Relaxed point defects in SnP2O6 (Pbca)

Each is one defect in a periodic cell, named by the atoms that it adds and removes. Nearby atoms may have rearranged, and its site needn't be the most stable one. Unless it was free, the lattice is the bulk crystal's, which may come from another functional.

One O vacancy (O95P32Sn16, charge -4), loosely relaxed in r2SCAN+rVV10:
143
Lattice="7.3286 -9.1096 0 -7.3286 -9.1096 0 0 0 -16.1622" pbc="T T T"
O 2.275 -7.824 -16.122
O -4.976 -7.631 -16.091
O -1.471 -15.17 -15.982
O -1.373 -5.942 -15.837
O -0.793 -3.027 -15.397
O -0.852 -12.264 -15.163
P 0.754 -2.716 -15.164
P 0.687 -11.824 -15.076
P 5.268 -11.252 -14.968
O 0.751 -10.321 -14.989
O 0.939 -1.232 -15.003
P -2.122 -11.332 -14.91
O -3.301 -12.247 -14.778
O 4.126 -12.205 -14.771
O 4.377 -7.695 -14.813
O -2.907 -7.574 -14.722
P 2.818 -7.397 -14.706
P -4.493 -7.275 -14.666
P -1.693 -15.835 -14.576
O 2.587 -5.925 -14.523
O 2.636 -14.926 -14.366
P -1.653 -6.647 -14.444
O -0.527 -16.717 -14.251
O -0.498 -7.561 -14.151
O 1.313 -12.573 -13.957
O 1.243 -3.572 -14.043
O -1.826 -10.372 -13.817
O 5.653 -10.382 -13.821
O 2.259 -8.31 -13.67
O -5.049 -8.232 -13.662
O -2.08 -14.789 -13.588
O -1.987 -5.594 -13.45
Sn -6.974 -9.269 -13.196
Sn 3.212 -4.367 -13.201
Sn 3.302 -13.353 -13.134
Sn 0.261 -9.297 -13.141
Sn -0.427 -13.467 -11.105
Sn -3.362 -9.372 -11.066
Sn 4.01 -9.326 -11.088
Sn -0.361 -4.215 -11.018
O 1.615 -14.877 -10.922
O 1.674 -5.615 -10.813
O -1.339 -8.289 -10.638
O 5.99 -8.272 -10.603
O 1.952 -10.338 -10.393
O -5.341 -10.437 -10.322
O -2.341 -12.683 -10.225
O 3.221 -7.554 -10.162
O -2.38 -3.499 -10.204
O -4.126 -7.616 -10.108
O -1.004 -5.885 -9.871
P -5.287 -6.704 -9.841
P 2.054 -6.671 -9.839
O -0.984 -15.006 -9.731
P -0.758 -16.481 -9.568
O 0.479 -12.268 -9.574
O 0.809 -7.622 -9.564
P -0.771 -7.349 -9.636
O 0.801 -16.772 -9.475
P 1.566 -11.275 -9.299
O -2.688 -10.361 -9.272
O 0.536 -3.181 -9.34
O 4.554 -10.3 -9.216
P 1.692 -2.231 -9.174
P -2.799 -11.851 -9.066
P 4.399 -11.793 -9.083
O 2.858 -12.131 -8.879
O -4.351 -12.216 -8.831
O 2.321 -14.984 -8.544
O 2.339 -5.982 -8.441
O 6.038 -7.82 -8.154
O -1.234 -7.747 -8.192
O 1.179 -10.434 -8.025
O -5.88 -10.463 -7.881
O -2.091 -12.324 -7.77
O -2.301 -3.201 -7.745
O -2.85 -6.068 -7.4
O 4.509 -6.077 -7.253
P 2.976 -6.509 -7.072
P -4.405 -6.391 -7.105
O 2.874 -8 -7.012
O -0.428 -5.722 -6.976
O -4.697 -7.807 -6.921
P -1.516 -6.776 -6.91
P -1.536 -16.058 -6.813
O -0.722 -1.57 -6.799
O -0.371 -15.161 -6.626
O 0.976 -12.383 -6.462
P 0.721 -10.932 -6.53
O -0.821 -10.585 -6.518
P 0.852 -1.809 -6.465
O 1.097 -3.289 -6.364
P -1.96 -2.45 -6.365
P -2.129 -11.551 -6.279
O -3.33 -10.727 -6.241
O 2.516 -14.44 -6.136
O 4.207 -10.665 -6.079
O 2.388 -5.72 -5.965
O 5.398 -7.886 -5.737
O -1.643 -7.553 -5.683
O 1.391 -10.006 -5.567
O -6.105 -10.028 -5.369
O -1.561 -3.48 -5.381
O -1.79 -12.577 -5.265
Sn 0.382 -4.883 -5.152
Sn 3.365 -8.993 -5.005
Sn 0.749 -14.173 -4.879
Sn -4.783 -7.658 -3.61
Sn -0.013 -18.114 -3.498
Sn -3.162 -13.99 -3.113
Sn -0.487 -8.964 -3.109
Sn -3.329 -4.821 -3.013
O 1.935 -12.45 -2.697
O 2.084 -3.56 -2.719
O -2.293 -10.077 -2.553
O 4.673 -9.847 -2.532
O 1.699 -7.828 -2.405
O -1.278 -14.799 -2.263
O -1.306 -5.583 -2.153
O 0.521 -1.617 -2.047
O 0.386 -10.574 -1.88
P 1.669 -2.507 -1.764
O -2.593 -12.46 -1.679
O 4.668 -12.264 -1.591
P 1.546 -11.488 -1.645
P -2.844 -10.991 -1.534
P 4.345 -10.816 -1.484
O -4.393 -10.705 -1.372
O 3.213 -6 -1.399
O -0.686 -17.099 -1.306
P 2.051 -6.927 -1.29
P -5.134 -6.65 -1.338
P -0.68 -15.627 -1.168
O -0.92 -7.92 -1.179
O 2.769 -10.624 -1.143
P -0.772 -6.431 -1.068
O -4.107 -5.54 -1.071
O 0.772 -6.062 -0.855
O 0.758 -15.066 -0.824
O 1.226 -12.317 -0.295
O 1.403 -3.227 -0.337
O -2.291 -10.525 -0.104
O 4.964 -10.337 -0.056

F in place of one O atom (FO95P32Sn16, charge +1), relaxed in r2SCAN+rVV10:
144
Lattice="7.3286 -9.1096 0 -7.3286 -9.1096 0 0 0 -16.1622" pbc="T T T"
O 1.437 -12.318 -16.154
O 1.446 -3.184 -16.123
O -2.179 -10.495 -15.999
O 5.13 -10.5 -16.011
O 4.435 -7.613 -15.282
O -2.893 -7.64 -15.214
P 2.894 -7.244 -15.055
P -1.612 -15.823 -14.957
P -4.433 -7.243 -15.031
O -4.551 -5.748 -14.953
O -0.709 -12.188 -14.92
P -1.611 -6.737 -14.891
O 2.754 -5.751 -14.949
O -0.708 -3.054 -14.898
O -0.448 -16.75 -14.794
P 0.844 -11.845 -14.756
O -0.446 -7.662 -14.733
P 0.843 -2.716 -14.725
P -1.969 -11.255 -14.603
P 5.348 -11.236 -14.605
O 1.021 -10.361 -14.634
O -6.306 -10.343 -14.594
O -3.15 -12.151 -14.398
O 4.18 -12.145 -14.385
O -1.93 -14.855 -13.879
O 2.363 -8.068 -13.941
O -4.999 -8.038 -13.913
O -1.932 -5.768 -13.815
O 1.39 -12.715 -13.683
O 1.396 -3.595 -13.664
O -1.627 -10.251 -13.567
O 5.678 -10.207 -13.589
Sn 3.37 -13.738 -13.18
Sn -6.985 -8.867 -13.184
Sn 0.384 -8.911 -13.174
Sn 3.371 -4.633 -13.191
Sn -0.274 -13.93 -11.063
Sn -0.25 -4.788 -11.084
O 2.1 -10.185 -10.95
Sn -3.316 -8.835 -11.019
Sn 4.052 -8.676 -11.039
O -5.284 -10.255 -10.812
O -2.18 -3.638 -10.714
O -2.202 -12.839 -10.588
O 1.713 -15.078 -10.341
O 1.705 -5.936 -10.262
O 0.565 -12.12 -10.183
O -1.399 -8.027 -10.123
O 5.904 -7.858 -10.066
P 1.745 -11.234 -9.974
O 0.501 -3.057 -10.03
O 4.749 -10.35 -9.888
O -2.638 -10.451 -9.763
P 1.692 -2.183 -9.812
P 4.561 -11.823 -9.717
O -4.392 -12.269 -9.566
O 2.989 -12.161 -9.636
P -2.84 -11.925 -9.612
O 3.057 -7.869 -9.267
O -4.216 -7.841 -9.284
P -5.328 -6.847 -9.181
O -0.93 -5.695 -9.195
P 1.963 -6.855 -9.129
O -0.788 -14.735 -9.039
P -0.884 -7.184 -9.016
P -0.812 -16.233 -8.933
O 0.684 -16.764 -8.737
O 0.626 -7.638 -8.711
O 1.507 -10.494 -8.536
O -5.795 -10.576 -8.394
O -2.295 -3.123 -8.258
O -2.379 -12.337 -8.136
O 2.257 -15.017 -7.908
O 2.253 -5.981 -7.817
O -1.624 -7.598 -7.674
O 5.831 -7.594 -7.584
O -0.718 -10.618 -7.454
F 0.819 -12.53 -7.367
P 0.783 -10.982 -7.261
O -0.697 -1.435 -7.332
P 0.814 -1.9 -7.055
P 5.299 -11.347 -6.954
P -2.022 -11.428 -6.885
O 0.847 -3.394 -6.9
O 4.189 -10.346 -6.831
O -3.095 -10.425 -6.665
O -3.068 -5.927 -6.477
P 2.701 -6.401 -6.358
P -4.63 -6.25 -6.423
O 4.269 -6.059 -6.399
P -1.808 -6.888 -6.257
O 2.504 -7.878 -6.19
O -4.846 -7.706 -6.164
P 5.535 -6.988 -6.149
O 1.363 -10.536 -5.997
O -0.624 -6.009 -6.026
O -5.967 -10.199 -5.939
O -0.654 -15.211 -5.754
O -1.563 -12.305 -5.781
O -1.782 -3.146 -5.808
O 2.063 -14.37 -5.506
O 2.095 -5.483 -5.362
O -2.145 -7.939 -5.261
O 5.176 -8.101 -5.227
Sn 3.331 -9.492 -5.02
Sn -4.083 -9.351 -4.983
Sn 0.17 -4.285 -5.006
Sn 0.106 -13.558 -4.623
Sn -3.44 -13.539 -3.055
Sn -0.307 -9.312 -3.079
Sn 7.016 -9.349 -3.084
Sn -3.283 -4.518 -3.064
O -5.612 -7.986 -2.674
O 1.706 -7.981 -2.686
O -1.236 -14.603 -2.64
O -1.335 -5.555 -2.562
O 1.985 -12.496 -2.429
O 1.991 -3.336 -2.397
O -2.27 -10.19 -2.324
O 5.057 -10.189 -2.329
O 3.204 -6.062 -1.862
O -4.088 -6.095 -1.84
O -0.966 -16.965 -1.685
O -0.943 -7.895 -1.603
P -5.262 -6.996 -1.625
P 2.035 -6.978 -1.643
P -0.751 -15.491 -1.533
O 0.519 -10.586 -1.536
P -0.782 -6.409 -1.479
O 0.52 -1.441 -1.485
P 1.674 -11.518 -1.351
O 0.799 -15.172 -1.322
O -2.721 -12.483 -1.3
O 0.769 -6.052 -1.331
O -2.692 -3.385 -1.314
P 1.679 -2.366 -1.306
P -2.818 -10.986 -1.194
P 4.506 -11.001 -1.211
O -4.359 -10.588 -0.998
O 2.961 -10.622 -1.037
O 2.259 -7.738 -0.261
O -1.388 -15.013 -0.167
O -5.052 -7.754 -0.24
O -1.382 -5.93 -0.095

F in place of one O atom (FO95P32Sn16, charge -1), loosely relaxed in r2SCAN+rVV10:
144
Lattice="7.3286 -9.1096 0 -7.3286 -9.1096 0 0 0 -16.1622" pbc="T T T"
O -2.179 -10.461 -16.053
O 5.088 -10.455 -16.055
O -5.086 -7.729 -16.101
O -1.372 -5.897 -16.041
O 4.448 -7.663 -15.169
O -2.891 -7.583 -14.967
P 2.907 -7.312 -14.968
O -0.734 -3.034 -15.006
P -1.594 -15.852 -14.893
O -0.789 -12.211 -14.924
P 0.822 -2.687 -14.894
P 0.763 -11.841 -14.827
O 0.912 -10.347 -14.768
P -4.45 -7.197 -14.797
O 2.73 -5.825 -14.847
P -2.023 -11.233 -14.664
P 5.329 -11.222 -14.678
O -6.317 -10.319 -14.712
P -1.617 -6.68 -14.668
O -4.559 -5.699 -14.7
O -0.447 -16.768 -14.607
O -3.233 -12.097 -14.494
O 4.159 -12.128 -14.458
O -0.445 -7.595 -14.48
O -1.952 -14.814 -13.892
O 2.371 -8.158 -13.871
O 1.399 -3.595 -13.867
O 1.358 -12.632 -13.722
O -1.671 -10.249 -13.611
O 5.682 -10.236 -13.629
O -4.978 -7.975 -13.633
O -1.934 -5.686 -13.612
Sn 3.342 -4.555 -13.211
Sn 3.344 -13.56 -13.066
Sn -6.95 -8.983 -13.124
Sn 0.402 -9.034 -13.131
Sn -0.401 -13.618 -11.097
Sn -3.31 -9.107 -11.092
Sn 4.014 -9.082 -11.104
Sn -0.342 -4.542 -11.105
O 1.61 -14.89 -10.626
O -5.332 -10.368 -10.598
O 2.009 -10.332 -10.571
O 1.662 -5.795 -10.582
O -2.287 -12.631 -10.355
O -1.354 -8.161 -10.406
O 5.949 -8.124 -10.421
O -2.309 -3.6 -10.423
O -4.175 -7.642 -9.752
O 0.494 -12.222 -9.717
O 3.186 -7.662 -9.689
O 0.48 -3.123 -9.693
P -5.344 -6.733 -9.552
O -0.98 -14.905 -9.452
P 1.652 -11.301 -9.507
O 4.636 -10.369 -9.472
P 2.011 -6.756 -9.508
O -0.949 -5.824 -9.464
P 1.65 -2.21 -9.516
O -2.761 -10.323 -9.376
P -0.823 -16.392 -9.333
P 4.473 -11.855 -9.34
P -2.871 -11.815 -9.26
P -0.8 -7.311 -9.324
O 0.726 -16.757 -9.173
O 0.75 -7.675 -9.16
O -4.417 -12.223 -9.14
O 2.924 -12.205 -9.15
O 2.238 -15.019 -8.21
O -5.92 -10.486 -8.17
O 1.387 -10.492 -8.157
O 2.238 -5.94 -8.153
O -2.245 -3.22 -7.958
O -2.291 -12.286 -7.87
O -1.389 -7.776 -7.931
O 5.908 -7.759 -7.945
O -2.918 -6.032 -7.052
O 4.396 -6.037 -6.959
O -0.742 -1.493 -6.975
O -0.757 -10.571 -6.919
P 0.777 -10.979 -6.769
P -4.461 -6.377 -6.827
P 2.855 -6.419 -6.77
P 0.802 -1.87 -6.794
O 0.917 -12.465 -6.68
O -4.643 -7.858 -6.68
O 2.713 -7.908 -6.662
O 0.946 -3.357 -6.685
P -1.65 -16.033 -6.595
P 5.319 -11.509 -6.604
P -1.655 -6.91 -6.603
P -2.043 -11.453 -6.506
O -0.487 -5.983 -6.455
O -0.492 -15.106 -6.441
O 4.153 -10.591 -6.43
O -3.194 -10.537 -6.303
O 2.362 -14.605 -5.75
O -5.982 -10.152 -5.691
O 1.367 -10.155 -5.681
O 2.299 -5.585 -5.678
O -1.651 -12.426 -5.456
O 5.332 -7.874 -5.511
O -2.022 -7.805 -5.49
O -1.658 -3.359 -5.533
Sn 0.42 -13.773 -4.986
Sn 3.283 -9.202 -5.002
Sn 0.345 -4.615 -5.008
Sn -4.249 -9.024 -4.884
F 0.98 -16.96 -4.144
Sn 6.846 -9.299 -3.405
Sn -3.251 -13.695 -3.076
Sn -0.375 -9.164 -3.044
Sn -3.333 -4.669 -2.936
O 1.659 -7.858 -2.6
O -1.282 -14.646 -2.537
O 1.978 -12.455 -2.469
O 2.057 -3.288 -2.545
O 4.832 -10.178 -2.372
O -2.287 -10.104 -2.36
O -1.308 -5.535 -2.353
O -0.893 -17.05 -1.778
O 0.601 -1.313 -1.769
O 3.209 -6.02 -1.683
O 0.46 -10.571 -1.606
O -4.026 -6.127 -1.566
P -0.679 -15.582 -1.539
P -5.14 -7.199 -1.535
P 2.034 -6.926 -1.509
P 1.682 -2.299 -1.504
O -2.648 -12.438 -1.386
P 1.6 -11.516 -1.389
O -0.926 -7.873 -1.379
O 0.838 -15.269 -1.34
O 4.578 -12.486 -1.283
P -2.816 -10.952 -1.262
P -0.77 -6.384 -1.262
P 4.398 -10.994 -1.225
O 0.781 -6.023 -1.095
O -4.348 -10.582 -1.046
O 2.858 -10.656 -0.923
O 2.278 -7.786 -0.18
O 1.344 -3.115 -0.162
O -1.337 -15.167 -0.132
O 1.286 -12.363 -0.062

F in place of one O atom (FO95P32Sn16, atomic moments summing to 0.7 μB), loosely relaxed in r2SCAN+rVV10:
144
Lattice="7.3286 -9.1096 0 -7.3286 -9.1096 0 0 0 -16.1622" pbc="T T T"
O 2.321 -7.835 -16.15
O -4.97 -7.668 -16.123
O -1.511 -15.134 -15.917
O -1.449 -6.032 -15.866
O -0.71 -3.142 -15.378
O -0.725 -12.337 -15.148
P 0.817 -2.735 -15.126
P 0.792 -11.869 -14.975
P 5.313 -11.398 -15.009
O 0.847 -10.372 -14.976
O 0.918 -1.243 -14.98
P -2.016 -11.428 -14.852
O 4.181 -12.364 -14.839
O -3.191 -12.349 -14.752
O 4.391 -7.739 -14.808
O -2.939 -7.673 -14.717
P 2.832 -7.41 -14.707
P -4.493 -7.302 -14.657
P -1.701 -15.881 -14.517
P -1.662 -6.749 -14.454
O 2.63 -5.933 -14.547
O -4.661 -5.827 -14.457
O -0.505 -16.752 -14.3
O -0.498 -7.657 -14.23
O 1.338 -3.569 -14.013
O 5.613 -10.451 -13.907
O 1.388 -12.572 -13.809
O -1.736 -10.486 -13.741
O 2.255 -8.312 -13.68
O -5.12 -8.223 -13.679
O -2.066 -14.874 -13.492
O -1.983 -5.708 -13.448
Sn -7.051 -9.302 -13.179
Sn 3.254 -4.419 -13.155
Sn 3.38 -13.425 -13.113
Sn 0.306 -9.315 -13.115
Sn -0.427 -13.486 -11.082
Sn -3.401 -9.177 -11.081
Sn 3.993 -9.162 -11.074
Sn -0.387 -4.277 -11.081
O 1.588 -14.817 -10.72
O 1.607 -5.634 -10.687
O -1.421 -8.149 -10.595
O 1.973 -10.366 -10.501
O 5.906 -8.12 -10.499
O -5.416 -10.339 -10.417
O -2.382 -12.604 -10.298
O -2.326 -3.411 -10.273
O -4.198 -7.577 -9.863
O 3.114 -7.571 -9.919
P 1.949 -15.792 -9.661
P 1.953 -6.663 -9.676
O -1.061 -5.775 -9.701
O -1.022 -14.886 -9.554
O 0.473 -12.233 -9.561
P -0.872 -7.253 -9.546
O 0.443 -3.114 -9.463
P -0.853 -16.371 -9.43
P 1.618 -11.287 -9.394
O 0.682 -7.589 -9.379
O 0.701 -16.727 -9.313
O -2.786 -10.283 -9.314
O 4.525 -10.232 -9.251
P 1.593 -2.169 -9.315
P -2.912 -11.775 -9.186
P 4.433 -11.728 -9.155
O -4.449 -12.156 -8.952
O 2.899 -12.15 -8.97
O 2.16 -14.995 -8.29
O 2.194 -5.931 -8.276
O 1.329 -10.414 -8.082
O -1.454 -7.691 -8.137
O -5.992 -10.435 -7.98
O 5.92 -7.729 -8.021
O -2.264 -12.248 -7.82
O -2.264 -3.103 -7.785
O -2.984 -5.964 -7.16
O 4.361 -6.015 -7.077
P 2.824 -6.418 -6.907
P -4.52 -6.344 -6.92
O -0.797 -10.507 -6.816
O 2.712 -7.912 -6.803
O -4.65 -7.834 -6.774
P -1.698 -6.846 -6.804
P -1.68 -15.998 -6.681
P 0.753 -10.851 -6.672
O -0.776 -1.432 -6.682
O -0.545 -5.907 -6.639
P 0.782 -1.783 -6.566
O -0.538 -15.055 -6.497
O 0.941 -12.326 -6.5
P -2.046 -11.445 -6.455
P 5.285 -11.472 -6.388
O 0.956 -3.264 -6.431
O -3.225 -10.543 -6.266
O 4.11 -10.569 -6.168
O 2.286 -14.609 -5.816
O 2.252 -5.609 -5.799
O -2.024 -7.795 -5.712
O 1.303 -9.946 -5.627
O 5.302 -7.844 -5.599
O -5.963 -10.016 -5.52
O -1.679 -12.405 -5.389
O -1.708 -3.378 -5.363
Sn 0.376 -13.751 -4.98
Sn -3.997 -8.96 -5.028
Sn 3.255 -9.02 -4.989
Sn 0.327 -4.754 -5.016
O 2.4 -12.329 -3.435
Sn -0.398 -8.868 -3.116
Sn 7.126 -8.937 -3.071
Sn -3.162 -4.906 -3.127
Sn -3.256 -13.953 -3.04
P 2.144 -10.932 -2.919
O 5.24 -10.082 -2.654
O 2.12 -3.408 -2.725
O 0.724 -10.602 -2.494
O -2.137 -10.122 -2.498
O 1.717 -7.776 -2.422
O -5.542 -7.679 -2.387
O -1.341 -14.853 -2.238
O -1.301 -5.801 -2.19
O 0.637 -1.465 -1.921
O -2.456 -3.355 -1.82
P 1.772 -2.405 -1.687
O -2.577 -12.484 -1.623
P 4.628 -10.994 -1.645
O 3.067 -10.695 -1.601
P -2.729 -11.005 -1.462
O 3.188 -5.945 -1.389
O -4.213 -5.727 -1.383
O -4.275 -10.625 -1.329
P 2.051 -6.908 -1.266
O -0.814 -17.104 -1.185
P -5.279 -6.766 -1.248
P -0.79 -15.607 -1.083
O -0.802 -8.043 -1.107
P -0.752 -6.541 -1.028
O 0.708 -15.115 -0.817
O 0.763 -6.074 -0.807
O 1.5 -3.185 -0.319
O 5.062 -10.561 -0.186
F 1.4 -12.407 -0.117
O -2.164 -10.584 -0.043

F in place of one O atom (FO95P32Sn16, charge +1), loosely relaxed in HSE06:
144
Lattice="7.3286 -9.1096 0 -7.3286 -9.1096 0 0 0 -16.1622" pbc="T T T"
O -4.913 -7.514 -16.15
O -1.481 -15.033 -15.984
O -1.372 -5.896 -15.855
O -0.667 -2.937 -15.493
O -0.745 -12.177 -15.23
P 0.851 -2.562 -15.186
P 0.762 -11.7 -15.079
P 5.358 -11.21 -15.12
O -6.363 -10.193 -14.999
O 0.812 -10.211 -15.033
O 4.231 -12.171 -14.947
P -2.026 -11.283 -14.89
O -3.191 -12.203 -14.778
O 4.41 -7.589 -14.834
O -2.905 -7.501 -14.735
P 2.851 -7.301 -14.748
P -4.457 -7.157 -14.679
P -1.692 -15.725 -14.568
O 2.686 -14.802 -14.476
O 2.605 -5.844 -14.546
P -1.645 -6.582 -14.444
O -0.501 -16.577 -14.305
O -0.502 -7.481 -14.145
O 1.325 -3.43 -14.087
O 1.384 -12.434 -13.956
O 5.647 -10.259 -14.03
O -1.729 -10.366 -13.772
O 2.277 -8.244 -13.767
O -5.085 -8.087 -13.72
O -2.074 -14.693 -13.582
O -1.999 -5.517 -13.483
Sn 3.382 -13.219 -13.229
Sn -7.025 -9.136 -13.221
Sn 3.228 -4.294 -13.213
Sn 0.326 -9.2 -13.146
Sn -0.323 -4.638 -11.066
Sn -0.426 -13.864 -11.021
Sn -3.388 -9.174 -11.043
Sn 4 -9.085 -11.006
O 1.989 -10.395 -10.621
O 1.575 -15.112 -10.508
O -5.382 -10.428 -10.53
O 1.689 -5.925 -10.452
O -2.383 -12.9 -10.364
O -1.421 -8.215 -10.361
O -2.295 -3.701 -10.4
O 5.888 -8.158 -10.203
O 0.459 -12.296 -9.824
O 0.445 -3.204 -9.667
P 1.618 -11.394 -9.6
O -4.253 -7.845 -9.566
O -2.719 -10.528 -9.499
O 4.592 -10.477 -9.479
O 3.098 -7.836 -9.488
P 1.603 -2.29 -9.474
P 4.424 -11.956 -9.364
P -5.397 -6.908 -9.398
P 1.951 -6.891 -9.372
O -0.983 -5.888 -9.43
O 2.878 -12.308 -9.253
P -2.915 -11.997 -9.322
P -0.874 -7.369 -9.28
O -0.968 -14.983 -9.196
P -0.864 -16.469 -9.102
O -4.463 -12.305 -9.126
O 0.657 -7.76 -9.059
O 0.663 -16.88 -8.944
O 1.35 -10.628 -8.223
O 2.203 -15.14 -8.094
O -5.991 -10.614 -8.114
O 2.148 -6.081 -7.998
O -2.327 -12.431 -7.915
O -1.512 -7.801 -7.901
O -2.384 -3.285 -7.927
O 5.836 -7.853 -7.722
O -0.806 -10.693 -6.995
O -0.852 -1.576 -6.953
P 0.723 -11.076 -6.853
O -3.017 -6.121 -6.835
P 0.694 -1.956 -6.752
O 0.873 -12.544 -6.659
P -4.562 -6.471 -6.689
O 4.263 -6.213 -6.725
P -2.073 -11.587 -6.592
P 5.215 -11.576 -6.605
P 2.704 -6.448 -6.586
O 0.797 -3.44 -6.611
O -4.733 -7.946 -6.537
P -1.759 -7.044 -6.528
O -3.228 -10.665 -6.409
O 4.048 -10.632 -6.444
O 2.455 -7.92 -6.353
P 5.485 -7.156 -6.348
O -0.598 -6.149 -6.27
O -0.71 -15.438 -5.897
O 1.292 -10.192 -5.795
O -6.095 -10.229 -5.662
O 2.198 -14.713 -5.635
O 2.18 -5.539 -5.554
O -1.706 -12.506 -5.495
O -2.127 -8.052 -5.506
O -1.831 -3.378 -5.485
O 4.979 -8.21 -5.397
Sn 3.17 -9.37 -5.132
Sn -4.102 -9.297 -4.993
Sn 0.342 -13.718 -4.884
Sn 0.221 -4.642 -4.92
O 2.541 -12.063 -3.648
Sn -0.379 -8.602 -3.164
Sn -0.05 -17.882 -3.14
Sn -3.223 -13.789 -3.059
P 2.273 -10.725 -3.072
Sn -3.098 -4.825 -3.122
O 5.371 -9.952 -2.799
O 2.166 -3.27 -2.768
O 0.881 -10.331 -2.743
O -2.042 -9.92 -2.508
O 1.811 -7.578 -2.49
O -5.445 -7.514 -2.417
O -1.275 -14.714 -2.286
O -1.27 -5.671 -2.166
O 0.704 -1.321 -2.001
O -2.439 -3.181 -1.914
P 4.738 -10.818 -1.773
O 3.176 -10.435 -1.813
O -2.501 -12.284 -1.709
P -5.493 -11.361 -1.746
P -2.673 -10.818 -1.511
O -4.218 -10.46 -1.443
O 3.231 -5.763 -1.403
O -4.185 -5.555 -1.392
O -0.748 -16.971 -1.278
P 2.113 -6.742 -1.305
P -5.227 -6.616 -1.262
P -0.741 -15.481 -1.138
O -0.727 -7.891 -1.115
P -0.688 -6.398 -1.012
O 0.749 -14.993 -0.852
O 0.816 -5.926 -0.846
O 1.569 -2.984 -0.364
F 1.343 -12.169 -0.256
O 5.106 -10.387 -0.312
O -2.189 -10.424 -0.063
O 2.376 -7.685 -0.049

F in place of one O atom (FO95P32Sn16, charge -1), relaxed in HSE06:
144
Lattice="7.3286 -9.1096 0 -7.3286 -9.1096 0 0 0 -16.1622" pbc="T T T"
O 2.36 -7.895 -16.127
O -4.966 -7.682 -16.119
O -1.489 -15.157 -15.886
O -1.42 -6.117 -15.889
O -0.739 -3.18 -15.335
O -0.752 -12.343 -15.067
P 0.784 -2.789 -15.11
P 5.287 -11.427 -15.007
O 0.898 -1.304 -14.956
P 0.769 -11.902 -14.93
O 0.839 -10.412 -14.924
O 4.166 -12.39 -14.802
P -2.038 -11.438 -14.801
O 4.407 -7.751 -14.774
O -3.202 -12.357 -14.668
O -2.94 -7.695 -14.715
P 2.85 -7.446 -14.697
P -4.491 -7.344 -14.656
P -1.692 -15.893 -14.494
P -1.659 -6.78 -14.474
O 2.641 -5.976 -14.542
O -4.674 -5.884 -14.412
O -0.507 -16.763 -14.258
O -0.515 -7.689 -14.188
O 1.317 -3.619 -14.006
O 5.588 -10.467 -13.921
O 1.378 -12.604 -13.777
O -1.756 -10.476 -13.715
O -5.114 -8.285 -13.698
O 2.27 -8.333 -13.663
O -2.056 -14.889 -13.472
O -1.979 -5.723 -13.491
Sn -7.069 -9.343 -13.183
Sn 3.388 -13.47 -13.102
Sn 0.308 -9.332 -13.092
Sn 3.227 -4.471 -13.13
Sn -0.414 -13.392 -11.101
Sn -3.397 -9.153 -11.103
Sn 3.995 -9.196 -11.069
Sn -0.436 -4.224 -11.071
O 1.624 -14.73 -10.751
O 1.558 -5.582 -10.736
O -1.4 -8.138 -10.618
O 1.962 -10.367 -10.474
O 5.918 -8.173 -10.489
O -5.419 -10.277 -10.393
O -2.387 -12.554 -10.277
O -2.354 -3.383 -10.184
O 3.081 -7.52 -10.09
O -4.186 -7.512 -9.944
P 1.97 -15.729 -9.717
O -1.035 -14.889 -9.728
P 1.952 -6.612 -9.746
O -1.082 -5.767 -9.747
P -0.861 -7.233 -9.577
P -0.834 -16.35 -9.495
O 0.475 -12.209 -9.512
O 0.46 -3.065 -9.488
O 0.725 -16.664 -9.415
O 0.689 -7.531 -9.415
P 1.607 -11.254 -9.345
O -2.782 -10.235 -9.329
P 1.591 -2.115 -9.303
P -2.916 -11.719 -9.177
O 4.506 -10.202 -9.205
P 4.413 -11.689 -9.075
O -4.448 -12.085 -8.948
O 2.882 -12.097 -8.894
O 2.267 -5.904 -8.373
O 2.189 -14.978 -8.337
O -1.438 -7.668 -8.173
O 1.301 -10.354 -8.074
O 5.997 -7.61 -8.056
O -6.016 -10.41 -7.967
O -2.277 -12.17 -7.812
O -2.285 -3.05 -7.716
O -2.974 -5.964 -7.201
O 4.412 -5.919 -7.156
O 2.87 -7.908 -6.959
P 2.911 -6.435 -7.006
P -4.513 -6.295 -6.952
O -0.81 -10.448 -6.813
O -4.681 -7.767 -6.751
P -1.692 -6.834 -6.837
P -1.575 -15.804 -6.75
O -0.486 -14.782 -6.725
O -0.548 -5.899 -6.668
P 0.744 -10.701 -6.635
O -0.759 -1.432 -6.621
P 0.795 -1.762 -6.538
O 0.994 -12.141 -6.354
P -2.053 -11.375 -6.448
O 0.999 -3.233 -6.41
P 5.302 -11.462 -6.302
O -3.227 -10.473 -6.27
O 4.152 -10.572 -6.013
O 2.31 -14.51 -5.892
O 2.286 -5.658 -5.901
O -2.021 -7.781 -5.754
O 1.247 -9.692 -5.682
O 5.55 -7.563 -5.587
O -5.936 -9.991 -5.511
O -1.702 -12.326 -5.382
O -1.651 -3.401 -5.333
Sn 0.379 -13.706 -5.008
Sn -3.982 -8.9 -5.014
Sn 0.409 -4.801 -5.049
Sn 3.22 -8.989 -4.818
O 2.342 -12.539 -3.343
Sn -3.245 -4.872 -3.171
P 2.166 -11.031 -3.061
Sn -0.378 -9.056 -3.091
Sn 7.066 -8.986 -3.057
Sn -3.249 -13.992 -3.023
O 2.077 -3.44 -2.706
O 0.719 -10.776 -2.561
O 5.176 -10.06 -2.611
O -2.19 -10.235 -2.462
O 1.724 -7.935 -2.388
O -5.554 -7.707 -2.375
O -1.338 -14.849 -2.201
O -1.283 -5.91 -2.215
O -2.399 -3.367 -1.896
O 0.608 -1.504 -1.903
P 4.574 -11.04 -1.656
P 1.728 -2.449 -1.668
O 3.034 -10.841 -1.615
O -2.663 -12.559 -1.535
P -2.787 -11.079 -1.41
O 3.176 -6.062 -1.443
O -4.223 -5.757 -1.389
O -4.322 -10.685 -1.284
P 2.053 -7.027 -1.272
O -0.842 -17.109 -1.178
P -5.28 -6.791 -1.25
P -0.788 -15.621 -1.066
O -0.807 -8.144 -1.1
P -0.748 -6.649 -1.064
O 0.707 -15.151 -0.812
O 0.773 -6.201 -0.828
O 1.443 -3.231 -0.306
O 5.03 -10.636 -0.188
F 1.338 -12.446 -0.071
O -2.213 -10.639 -0.002
